Relaxed structures: amorphous SiO2/HfO2 with an oxide layer of 75% Ge and 25% Sn

Each slab has the added oxide between SiO2 below and HfO2 above. Learned potentials melted, quenched and relaxed it. DFT then relaxed only its middle, for up to 12 steps.

A slab (Ge6Hf24O112Si24Sn2), relaxed in r2SCAN:
168
Lattice="10.5 0 0 0 10.5 0 0 0 29" pbc="T T F"
O 3.506 0.895 5.088
O 6.03 0.002 5.215
O 0.724 1.404 5.238
O 8.492 1.073 5.316
O 3.828 8.836 5.527
Si 4.524 10.298 5.751
Si 2.151 1.126 5.971
Si 9.848 1.529 6.095
O 7.426 4.479 6.144
O 1.508 7.546 6.088
Si 7.138 0.727 6.161
O 4.62 3.964 6.2
O 1.972 4.996 6.297
O 9.909 5.659 6.378
O 9.697 3.078 6.502
Si 2.565 8.672 6.571
O 6.497 2.115 6.731
O 1.912 10.171 6.692
Si 6.124 3.7 6.803
Si 8.919 4.444 6.85
Si 0.924 6.165 6.762
O 2.488 2.455 6.867
Si 3.104 3.962 6.867
O 7.571 10.186 7.344
O 4.598 0.019 7.389
O 9.974 0.565 7.408
O 3.237 8.404 8.045
Si 8.942 10.105 8.226
O 6.092 4.233 8.346
O 3.309 4.565 8.332
O 0.801 6.593 8.331
O 8.658 4.427 8.468
O 9.435 8.549 8.461
Si 4.135 9.627 8.674
Si 7.269 4.992 9.163
O 6.96 6.602 9.17
Si 10.324 7.426 9.354
O 5.239 8.669 9.405
O 3.661 0.31 9.633
O 8.682 0.327 9.639
Si 3.827 4.637 9.845
O 1.871 2.087 10.105
Si 5.76 7.275 10.079
O 4.282 3.065 10.201
O 4.716 5.987 10.158
O 9.398 6.376 10.268
Si 3.408 1.692 10.435
O 10.329 3.744 10.441
O 0.758 8.025 10.575
O 7.156 4.481 10.666
O 2.467 4.92 10.69
Si 0.721 2.56 11.12
Si 8.817 0.837 11.163
O 7.861 2.096 11.428
Ge 9.767 5.08 11.398
O 10.339 1.283 11.504
O 6.29 7.825 11.523
O 3.521 1.195 11.954
Si 7.357 3.536 11.97
O 8.482 10.084 12.087
Si 0.835 7.569 12.15
Si 2.199 4.635 12.253
O 0.808 5.819 12.279
O 1.347 3.27 12.451
O 8.678 4.408 12.599
O 6.031 3.252 12.801
O 2.25 7.986 12.764
O 5.573 10.253 12.804
Si 6.082 8.667 12.915
O 3.593 4.635 12.968
O 10.01 7.931 12.953
Si 4.239 0.593 13.25
Ge 8.994 9.275 13.548
O 4.803 7.944 13.602
O 7.405 8.567 13.874
Si 3.296 8.327 13.983
Ge 4.912 3.91 14.112
O 3.295 9.991 14.088
O 5.829 5.449 14.237
O 4.204 1.889 14.274
O 10.066 10.122 14.595
O 8.009 0.977 15.345
O 0.939 4.788 15.287
O 2.88 7.412 15.256
O 8.569 6.011 15.423
O 6.124 3.281 15.542
O 3.665 4.365 15.451
O 1.46 2.012 15.638
Ge 9.816 4.912 15.842
Hf 9.978 1.146 15.969
O 9.152 3.266 16.005
Sn 6.749 5.334 15.966
Sn 3.309 1.178 16.099
Ge 3.66 6.025 16.073
Ge 6.631 1.66 16.151
O 5.222 0.613 16.38
O 5.244 6.528 16.653
Hf 1.611 3.695 16.95
O 2.438 10.147 16.895
O 2.711 5.52 17.487
O 10.054 10.405 17.547
O 3.25 2.623 17.56
O 10.332 4.928 17.649
O 7.304 2.049 17.734
O 0.163 2.391 17.831
O 7.34 4.772 17.79
O 7.348 7.417 17.834
O 0.137 7.688 17.818
O 7.168 9.879 17.821
O 3.65 7.954 18.125
Hf 5.603 8.486 18.236
Hf 1.822 8.766 18.171
Hf 8.823 3.33 18.268
Hf 8.883 8.742 18.271
Hf 7.016 0.709 19.4
Hf 0.224 6.111 19.401
Hf 3.529 6.116 19.418
Hf 7.322 6.062 19.399
Hf 0.202 0.97 19.477
O 5.477 6.916 19.548
O 5.315 1.694 19.559
Hf 3.664 2.634 19.612
O 8.824 1.916 19.682
O 1.831 7.229 19.716
O 8.97 7.188 19.704
O 1.428 9.828 19.738
O 4.736 4.411 19.772
O 1.86 4.665 19.773
O 5.591 9.617 19.827
O 1.809 1.963 19.877
O 8.857 4.632 19.857
O 8.815 9.868 19.888
O 0.041 0.552 21.518
O 3.537 0.55 21.522
O 7.04 0.551 21.524
O 0.043 5.801 21.514
O 3.528 5.802 21.515
O 7.033 5.801 21.51
O 0.042 3.275 21.717
O 3.54 3.274 21.715
O 7.044 3.276 21.712
O 0.036 8.526 21.71
O 3.535 8.525 21.716
O 7.037 8.525 21.707
Hf 1.79 4.392 22.003
Hf 5.29 4.391 21.996
Hf 8.793 4.39 21.999
Hf 1.786 9.643 22.003
Hf 5.287 9.643 22.006
Hf 8.788 9.643 22.002
Hf 0.042 1.803 23.106
Hf 3.541 1.805 23.106
Hf 7.042 1.808 23.106
Hf 0.036 7.057 23.099
Hf 3.533 7.053 23.1
Hf 7.035 7.055 23.095
O 1.789 0.512 23.478
O 5.29 0.512 23.479
O 8.795 0.512 23.476
O 1.793 2.954 23.533
O 5.294 2.955 23.526
O 8.791 2.955 23.533
O 1.787 5.763 23.476
O 5.283 5.762 23.465
O 8.786 5.764 23.466
O 1.782 8.205 23.529
O 5.288 8.202 23.528
O 8.783 8.205 23.527

A slab (Ge6Hf24O112Si24Sn2), relaxed in r2SCAN:
168
Lattice="10.5 0 0 0 10.5 0 0 0 29" pbc="T T F"
O 4.682 3.587 5.248
O 3.889 1.062 5.332
O 5.248 6.187 5.326
O 7.399 4.626 5.36
O 4.439 8.883 5.422
O 2.062 2.992 5.685
Si 5.783 4.693 5.744
O 0.279 1.008 5.765
O 9.86 3.636 5.936
Si 3.622 2.554 5.971
O 8.658 9.953 6.021
O 9.553 6.292 6.094
Si 5.192 7.603 6.12
Si 4.602 10.347 6.13
O 6.201 0.14 6.297
Si 0.587 2.57 6.257
Si 8.778 4.847 6.261
O 6.732 8.081 6.397
O 0.325 8.695 6.532
Si 10.162 10.208 6.562
Si 7.301 9.563 6.8
Si 10.303 7.266 7.186
O 5.727 4.439 7.336
O 4.367 7.405 7.491
O 3.867 2.398 7.591
O 4.069 10.345 7.675
O 8.222 4.952 7.807
O 1.017 6.368 7.802
O 0.714 2.523 7.872
O 10.142 0.188 8.116
O 9.318 7.638 8.43
O 7.586 9.566 8.402
Si 6.739 4.906 8.494
Si 4.22 1.172 8.617
Si 10.347 1.604 8.884
O 8.856 2.239 8.91
Si 4.479 6.776 8.964
O 3.244 5.698 9.105
O 5.992 6.192 9.136
Si 1.661 6.089 9.268
O 5.488 1.656 9.495
Si 8.503 8.64 9.459
O 6.855 3.818 9.64
O 3.082 0.894 9.757
Si 8.069 2.89 10.119
O 0.864 4.905 10.071
O 1.637 7.516 10.074
O 4.258 7.883 10.114
O 0.456 1.6 10.331
O 9.012 9.796 10.528
O 8.093 7.462 10.553
O 8.947 3.926 10.993
Si 2.902 7.949 11.019
O 7.41 1.786 11.113
Si 5.767 1.924 11.117
Si 3.226 0.487 11.326
Si 10.424 4.556 11.357
O 2.802 9.45 11.567
O 4.761 0.821 11.76
Si 0.672 1.72 11.93
O 5.634 3.371 11.929
O 10.02 5.982 11.998
Si 8.713 6.984 12.005
O 2.207 1.352 12.23
O 2.929 6.82 12.154
Si 9.058 9.921 12.177
O 0.531 3.329 12.255
O 10.169 0.578 12.529
O 7.524 6.127 12.736
O 9.267 8.37 12.686
O 7.712 10.384 12.948
Sn 7.053 4.249 13.018
Ge 3.123 6.714 13.875
O 5.937 1.548 13.955
O 8.587 3.44 13.952
O 4.854 6.334 14.028
Si 6.849 0.219 14.264
O 2.049 5.494 14.496
O 2.739 8.275 14.53
O 5.872 9.407 14.498
O 3.45 2.714 14.68
O 6.017 4.141 14.772
Ge 5.114 2.594 15.082
O 0.526 2.935 15.445
O 0.67 0.261 15.499
Ge 9.432 3.765 15.451
O 7.624 0.633 15.599
Ge 5.434 5.787 15.604
Sn 2.285 3.944 15.712
O 9.95 5.369 15.729
Hf 1.655 9.143 15.945
Ge 5.184 9.019 16.038
O 0.051 8.027 16.086
O 4.053 4.924 16.398
O 7.009 6.079 16.358
O 4.723 7.365 16.461
O 3.79 10.008 16.458
O 5.347 2.122 16.759
O 8.94 2.785 16.903
Hf 0.223 1.404 17.012
O 2.194 2.45 17.307
Hf 0.156 6.499 17.254
O 6.39 9.402 17.261
Hf 7.223 0.937 17.534
O 1.76 5.038 17.527
O 2.09 7.645 17.578
O 9.129 0.174 17.841
O 1.699 10.38 17.809
Hf 3.609 1.007 17.954
Hf 3.597 6.268 18.023
O 8.904 5.527 18.084
Ge 7.203 6.124 18.195
O 5.545 5.366 18.323
O 5.458 0.639 18.634
O 0.172 2.507 18.943
O 7.268 2.586 18.918
O 10.455 7.764 18.922
O 7.273 7.707 18.985
Hf 1.875 3.675 19.203
Hf 9.07 3.795 19.207
O 4.043 7.845 19.184
O 3.772 2.627 19.279
Hf 5.572 3.591 19.324
Hf 1.868 8.941 19.26
Hf 5.578 9.183 19.258
Hf 9.072 9.178 19.27
O 3.422 5.113 19.692
O 3.505 10.251 19.677
O 0.274 4.892 19.785
O 7.298 4.936 19.817
O 7.347 10.187 19.785
O 0.266 10.11 19.864
O 1.977 3.791 21.393
O 5.475 3.791 21.392
O 8.971 3.793 21.395
O 1.986 9.042 21.389
O 5.487 9.041 21.393
O 8.982 9.043 21.39
O 1.979 1.071 21.583
O 5.48 1.069 21.59
O 8.979 1.073 21.586
O 1.98 6.32 21.587
O 5.482 6.321 21.589
O 8.981 6.321 21.588
Hf 0.229 5.207 21.875
Hf 3.73 5.207 21.873
Hf 7.229 5.206 21.877
Hf 0.229 10.458 21.868
Hf 3.729 10.457 21.873
Hf 7.23 10.457 21.876
Hf 1.977 2.542 22.976
Hf 5.476 2.545 22.978
Hf 8.976 2.543 22.979
Hf 1.983 7.795 22.975
Hf 5.484 7.794 22.979
Hf 8.983 7.794 22.976
O 0.222 3.839 23.349
O 0.232 9.09 23.342
O 0.229 1.396 23.4
O 3.724 1.399 23.398
O 7.228 1.396 23.404
O 3.725 3.842 23.35
O 7.22 3.839 23.353
O 0.233 6.648 23.403
O 7.234 6.647 23.404
O 3.732 6.651 23.398
O 3.734 9.093 23.35
O 7.236 9.09 23.352

A slab (Ge6Hf24O112Si24Sn2), relaxed in r2SCAN:
168
Lattice="10.5 0 0 0 10.5 0 0 0 29" pbc="T T F"
O 6.951 3.549 5.113
O 6.337 0.711 5.183
O 8.089 6.135 5.439
O 4.456 2.57 5.484
O 9.718 8.455 5.495
Si 6.037 2.273 5.624
O 1.895 8.942 5.647
O 7.079 8.586 5.665
O 0.237 0.528 5.79
Si 8.378 7.651 6.031
O 2.039 2.406 6.12
Si 7.242 4.876 6.085
Si 0.393 9.435 6.089
Si 6.135 9.835 6.104
O 3.613 6.975 6.175
O 4.548 9.423 6.154
O 5.799 5.492 6.479
Si 3.227 8.515 6.502
O 9.952 2.892 6.611
Si 0.662 1.818 6.696
Si 3.451 2.865 6.739
O 3.433 4.455 7.021
Si 4.321 5.8 7.045
O 6.229 2.314 7.222
O 8.01 4.345 7.43
O 8.595 7.397 7.618
O 6.647 10.227 7.602
O 0.296 9.447 7.702
Si 8.977 3.139 7.894
O 2.76 8.645 8.076
Si 6.831 1.205 8.223
O 3.767 2.085 8.156
O 0.946 1.65 8.307
O 8.358 1.677 8.325
O 4.397 6.359 8.541
Si 1.286 8.733 8.764
O 0.512 7.299 8.94
Si 9.36 7.548 9.066
O 9.86 3.467 9.228
O 5.937 1.136 9.544
Si 4.531 1.93 9.575
Si 0.332 2.238 9.698
O 9.186 9.019 9.807
O 4.994 3.401 10.07
O 8.732 6.476 10.103
Si 4.118 6.707 10.098
O 1.236 9.627 10.091
O 10.007 1.056 10.474
O 3.586 1.174 10.648
O 1.539 2.756 10.621
O 5.615 7.003 10.65
Si 10.236 9.972 10.632
O 3.531 5.374 10.813
O 3.154 7.808 10.915
Si 4.481 4.192 11.374
Si 2.622 2.057 11.617
Si 8.661 6.162 11.683
O 8.405 4.587 11.921
O 5.697 4.863 12.2
Si 5.899 6.489 12.167
O 10.222 9.519 12.168
O 3.582 3.208 12.254
O 10.004 6.619 12.438
O 7.423 6.908 12.472
Ge 3.112 7.499 12.691
O 1.952 1.263 12.835
O 0.036 3.145 12.988
O 4.761 7.09 13.144
O 1.926 6.31 13.231
Sn 8.813 3.83 13.652
Si 0.413 6.551 13.775
O 2.787 8.75 13.893
Ge 10.313 9.538 13.861
Ge 1.098 2.272 14.069
O 8.039 2.119 14.182
O 8.617 9.747 14.349
O 0.26 8.003 14.538
O 0.28 0.559 14.641
O 2.421 3.294 14.647
O 10.29 5.41 14.787
O 4.479 1.64 14.879
O 5.01 4.196 15.151
Si 3.836 3.043 15.377
O 7.854 4.673 15.376
Si 3.26 8.499 15.476
O 4.891 8.742 15.486
Hf 8.999 1.283 15.629
O 0.024 2.737 15.57
Ge 7.856 9.162 15.823
O 6.857 0.122 15.92
Sn 4.868 0.151 16.036
O 2.719 7.173 16.211
O 7.913 7.511 16.208
Ge 6.308 4.535 16.253
O 2.854 9.873 16.343
Hf 9.944 4.441 16.619
O 3.543 3.055 16.953
O 9.002 10.058 16.961
O 8.727 2.71 17.058
O 5.888 5.836 17.416
O 1.147 4.857 17.649
O 6.328 3.522 17.767
O 4.559 0.579 17.941
O 8.647 5.147 18.006
Hf 7.57 6.837 18.091
O 1.224 8.596 18.131
Hf 2.272 6.751 18.163
O 6.498 8.67 18.242
O 1.688 1.42 18.331
Hf 2.713 10.089 18.492
O 7.139 1.255 18.625
Ge 7.871 2.906 18.647
Hf 2.514 3.441 18.574
O 3.7 8.117 18.719
Hf 8.032 9.951 18.794
O 3.536 5.284 18.909
O 8.911 7.971 19.098
Hf 5.405 4.726 19.416
O 9.381 2.728 19.502
O 4.245 2.972 19.653
Hf 5.367 1.306 19.753
Hf 0.333 1.495 19.884
O 6.323 6.574 19.946
Hf 0.212 8.473 19.858
Hf 5.267 8.526 19.855
O 9.566 10.342 19.905
O 1.401 6.86 20.086
O 4.11 10.236 20.125
O 6.786 3.277 20.163
O 1.541 3.075 20.311
O 1.514 10.111 20.257
O 6.656 10.056 20.352
O 0.275 1.4 21.923
O 5.524 1.401 21.93
O 0.275 4.901 21.924
O 5.524 4.9 21.93
O 0.276 8.4 21.925
O 5.525 8.4 21.929
O 2.802 1.395 22.125
O 8.05 1.396 22.125
O 2.802 4.896 22.123
O 8.051 4.897 22.124
O 2.804 8.396 22.121
O 8.053 8.395 22.125
Hf 1.69 3.146 22.408
Hf 6.939 3.146 22.413
Hf 1.69 6.646 22.407
Hf 6.939 6.646 22.413
Hf 1.69 10.146 22.409
Hf 6.94 10.145 22.414
Hf 4.275 1.394 23.514
Hf 9.527 1.395 23.509
Hf 4.274 4.895 23.514
Hf 9.527 4.895 23.51
Hf 4.275 8.394 23.512
Hf 9.527 8.394 23.511
O 0.322 3.147 23.88
O 3.13 3.146 23.936
O 5.571 3.147 23.888
O 8.382 3.146 23.936
O 0.323 6.648 23.882
O 3.129 6.645 23.935
O 5.571 6.649 23.887
O 8.382 6.645 23.938
O 0.322 10.149 23.881
O 3.13 10.145 23.936
O 5.571 10.147 23.886
O 8.382 10.145 23.937

A slab (Ge6Hf24O112Si24Sn2), relaxed in r2SCAN:
168
Lattice="10.5 0 0 0 10.5 0 0 0 29" pbc="T T F"
O 7.549 8.555 5.222
O 9.002 6.321 5.403
O 10.416 8.448 5.359
O 5.518 10.246 5.566
O 6.22 2.295 5.754
Si 8.935 7.883 5.763
O 3.552 1.296 5.864
O 8.865 1.651 5.947
O 2.024 6.709 6.016
O 2.268 9.375 5.975
O 0.997 1.225 6.092
Si 5.123 1.172 6.244
O 8.237 4.099 6.213
O 0.493 4.634 6.162
Si 1.264 8.144 6.263
Si 6.49 9.203 6.301
Si 9.44 5.14 6.432
Si 2.34 0.419 6.498
Si 7.66 2.62 6.466
Si 10.136 1.412 6.917
Si 1.809 5.321 6.882
O 3.163 4.462 7.184
O 5.609 8.139 7.156
O 7.305 10.165 7.349
O 8.773 8.165 7.372
O 9.89 0.076 7.795
O 0.75 8.021 7.812
O 5.156 1.197 7.882
O 10.246 2.674 7.945
O 9.471 5.821 7.909
O 2.434 0.303 8.107
O 7.465 2.416 8.07
Si 8.641 9.618 8.074
O 1.423 5.681 8.435
O 5.323 3.706 8.582
Si 4.047 4.688 8.576
O 4.529 6.225 8.588
Si 0.167 6.698 8.608
Si 5.025 7.752 8.632
Si 6.013 2.256 8.779
O 3.753 8.69 9.049
Si 2.894 10.013 9.469
Si 10.027 2.698 9.569
O 8.648 9.094 9.585
O 3.16 4.244 9.847
O 6.199 7.913 9.783
O 9.533 4.156 10.042
O 8.939 1.623 10.135
O 1.035 2.498 10.161
O 10.313 6.702 10.196
O 6.712 10.441 10.275
O 3.692 0.571 10.443
O 6.36 2.3 10.379
Si 7.273 8.932 10.421
O 1.67 9.456 10.403
Si 7.508 1.259 10.838
Si 2.077 3.577 10.83
Si 10.19 5.277 11.01
O 1.158 4.754 11.479
Si 3.425 1.183 11.944
O 2.914 2.72 11.911
O 7.808 8.771 11.949
Si 1.162 9.705 11.934
O 10.138 10.247 11.856
O 9.201 5.405 12.259
O 7.868 0.891 12.389
O 2.218 0.277 12.593
Si 8.721 9.995 12.589
O 4.809 1.205 12.801
O 1.113 8.412 12.917
O 6.877 5.866 13.423
Si 8.456 5.425 13.68
O 9.047 9.581 14.102
Ge 5.23 1.213 14.507
O 8.571 4.022 14.499
Sn 0.129 7.797 14.504
O 9.118 6.587 14.554
O 4.123 10.076 14.709
O 6.158 2.704 14.848
O 1.39 6.321 14.876
Ge 6.176 6.539 14.866
O 4.48 7.288 14.994
O 6.441 0.069 15.208
O 3.534 4.855 15.189
O 6.894 8.056 15.369
O 3.782 1.909 15.484
Ge 7.717 2.976 15.617
Ge 2.925 6.552 15.643
O 8.644 1.509 15.825
Sn 2.645 0.001 15.952
O 1.093 1.141 15.955
O 6.263 5.3 16.028
Hf 8.414 10.079 15.979
Hf 5.28 9.05 16.059
Ge 3.667 3.509 16.226
O 2.276 8.482 16.164
O 10.094 8.73 16.165
O 7.648 3.539 17.334
O 2.27 3.354 17.37
O 2.716 6.185 17.401
O 4.24 10.265 17.411
O 6.964 9.58 17.549
O 4.793 3.628 17.604
O 5.078 7.407 17.698
O 9.693 10.429 17.766
Hf 0.793 1.643 17.892
O 10.267 3.406 17.872
O 10.495 6.681 17.894
Hf 0.734 8.655 17.909
Hf 6.402 5.038 17.978
O 7.481 6.856 18.045
O 1.821 10.349 18.032
Hf 1.069 4.992 18.183
Ge 6.447 8.247 18.641
Hf 3.671 6.81 19.216
O 2.47 8.365 19.245
O 2.345 1.752 19.328
Hf 3.708 3.234 19.346
Hf 8.782 3.188 19.29
Hf 3.503 10.418 19.299
O 7.619 1.59 19.382
Hf 9.017 6.724 19.375
O 7.805 4.927 19.51
Hf 8.607 10.43 19.452
O 2.5 5.007 19.574
O 5.089 5.16 19.667
O 10.228 8.562 19.698
O 4.798 1.536 19.789
O 10.173 1.51 19.753
O 10.312 5.067 19.824
O 7.729 8.547 19.842
O 5.051 8.649 19.785
O 3.857 3.319 21.437
O 9.11 3.323 21.427
O 3.859 6.816 21.436
O 9.11 6.815 21.427
O 3.863 10.316 21.435
O 9.113 10.315 21.427
O 1.137 3.311 21.629
O 6.384 3.315 21.632
O 1.137 6.811 21.631
O 6.386 6.814 21.632
O 1.14 10.312 21.626
O 6.387 10.314 21.628
Hf 0.028 1.56 21.911
Hf 5.275 1.563 21.92
Hf 0.024 5.061 21.914
Hf 5.272 5.065 21.922
Hf 0.027 8.56 21.911
Hf 5.276 8.564 21.92
Hf 2.608 3.31 23.021
Hf 7.862 3.314 23.014
Hf 2.609 6.81 23.021
Hf 7.863 6.812 23.015
Hf 2.61 10.31 23.018
Hf 7.864 10.312 23.012
O 1.463 1.559 23.442
O 3.905 1.564 23.392
O 6.718 1.563 23.442
O 9.157 1.566 23.381
O 1.462 5.059 23.444
O 3.903 5.065 23.395
O 6.715 5.064 23.445
O 9.156 5.066 23.388
O 1.463 8.562 23.442
O 3.905 8.563 23.392
O 6.717 8.565 23.443
O 9.157 8.562 23.383

A slab (Ge6Hf24O112Si24Sn2), relaxed in r2SCAN:
168
Lattice="10.5 0 0 0 10.5 0 0 0 29" pbc="T T F"
O 6.747 2.186 5.436
O 5.884 4.93 5.35
O 7.482 9.965 5.503
O 4.007 6.961 5.635
O 6.456 7.503 5.648
O 4.28 2.982 5.799
O 2.08 8.963 5.843
O 2.395 1.121 5.918
Si 5.82 3.424 6.006
O 1.711 3.65 6.002
O 1.597 6.34 5.972
Si 5.43 6.338 6.078
Si 7.099 0.85 6.303
Si 2.645 7.499 6.324
Si 7.484 8.54 6.314
Si 2.865 2.581 6.439
O 9.919 5.189 6.422
O 8.898 7.745 6.361
Si 1.023 4.974 6.614
Si 1.762 10.338 6.673
O 0.201 0.15 7.003
O 5.765 0.5 7.202
O 8.332 1.097 7.323
Si 9.241 6.435 7.251
O 6.34 3.605 7.547
O 5.428 6.012 7.693
O 7.943 5.783 7.943
O 2.886 7.628 7.929
O 7.07 8.876 7.862
O 3.097 2.569 8.039
Si 9.657 0.679 8.133
O 2.472 10.2 8.117
O 1.308 4.886 8.216
Si 6.574 5.019 8.33
O 10.321 6.966 8.372
Si 6.027 9.979 8.453
O 10.076 2.051 8.927
Si 3.154 8.936 8.851
O 4.735 9.194 8.981
O 9.427 10.004 9.21
Si 0.447 5.725 9.294
O 6.685 0.366 9.625
Si 3.084 2.685 9.647
O 6.827 4.726 9.916
O 10.042 4.523 9.954
Si 0.028 2.959 10.172
O 3.653 1.3 10.339
O 1.627 2.937 10.25
O 3.961 3.91 10.298
O 2.454 8.819 10.303
O 1.234 6.523 10.411
O 7.961 8.194 10.508
Si 9.075 9.359 10.635
O 5.157 7.105 10.703
Si 6.905 0.883 11.122
Si 1.369 7.968 11.133
O 7.2 2.471 11.231
O 10.449 8.791 11.263
Si 7.035 4.097 11.407
Ge 6.6 7.479 11.352
O 10.001 2.269 11.502
O 8.31 0.066 11.568
Si 4.069 1.143 11.908
Si 4.129 4.122 11.926
O 5.58 0.513 11.966
O 5.689 4.496 12.216
O 8.312 4.653 12.268
O 3.97 2.621 12.568
O 3.087 5.126 12.635
O 1.857 7.529 12.597
O 3.159 0.148 12.812
O 0.425 5.263 12.761
O 7.148 7.191 12.94
Sn 9.265 1.539 13.136
Si 1.829 6.01 13.212
Si 9.543 4.673 13.374
O 7.521 1.261 13.935
O 10.127 10.48 13.949
O 9.73 3.209 14.025
Ge 2.948 0.228 14.539
O 4.691 7.866 14.544
O 9.282 5.525 14.774
O 1.841 6.24 14.799
Hf 6.529 7.362 14.796
O 2.128 1.694 14.882
O 7.463 9.191 14.861
Ge 9.133 9.672 15.141
O 2.414 9.236 15.256
O 6.222 5.543 15.36
O 4.57 10.483 15.44
O 5.824 2.555 15.498
Hf 6.58 0.801 15.604
O 10.046 8.3 15.586
Ge 4.216 8.715 16.003
O 3.309 3.869 16.159
Ge 9.906 4.747 16.249
Hf 1.253 7.572 16.183
Sn 5.229 4.186 16.274
O 8.594 0.329 16.39
Ge 2.079 2.652 16.379
O 0.492 3.392 16.46
O 5.757 8.414 16.944
O 0.438 5.9 17.15
O 3.131 7.906 17.151
O 8.526 4.47 17.255
O 6.444 1.108 17.7
O 2.052 1.51 17.685
O 5.811 4.91 18.048
O 0.848 8.439 18.074
Hf 8.345 0.371 18.432
O 8.179 8.634 18.431
O 9.541 1.926 18.506
O 2.793 5.086 18.552
Hf 7.781 4.925 19.022
Hf 6.078 8.389 19.044
O 4.438 9.842 19.018
Hf 0.918 5.111 19.143
Hf 2.793 8.482 19.126
Hf 5.261 1.219 19.348
Hf 0.744 1.353 19.267
O 4.375 2.95 19.411
O 9.522 6.073 19.378
O 4.384 7.173 19.429
Hf 9.913 8.177 19.422
Hf 4.435 4.988 19.524
O 9.844 10.194 19.608
O 1.3 3.239 19.828
O 7.181 3.257 19.85
O 6.912 6.629 19.794
O 6.854 10.301 19.84
O 1.582 6.882 19.895
O 1.928 10.182 19.86
O 0.401 1.462 21.441
O 5.653 1.459 21.443
O 5.648 4.949 21.445
O 0.4 8.448 21.441
O 5.651 8.45 21.438
O 0.398 4.949 21.451
O 2.926 1.452 21.632
O 8.176 1.456 21.639
O 2.922 4.948 21.645
O 8.173 4.953 21.648
O 2.922 8.446 21.629
O 8.173 8.454 21.636
Hf 1.806 3.2 21.931
Hf 7.058 3.203 21.933
Hf 1.805 6.697 21.93
Hf 7.058 6.702 21.927
Hf 1.81 10.2 21.918
Hf 7.06 10.204 21.926
Hf 4.392 1.449 23.022
Hf 9.645 1.453 23.026
Hf 4.393 4.947 23.028
Hf 9.642 4.952 23.034
Hf 4.391 8.447 23.017
Hf 9.642 8.453 23.023
O 0.434 3.199 23.405
O 5.682 3.201 23.402
O 0.432 6.704 23.402
O 5.681 6.701 23.394
O 0.433 10.204 23.385
O 3.243 10.197 23.443
O 5.681 10.2 23.39
O 3.242 3.195 23.457
O 8.494 3.202 23.462
O 3.243 6.702 23.454
O 8.492 6.707 23.456
O 8.495 10.203 23.454
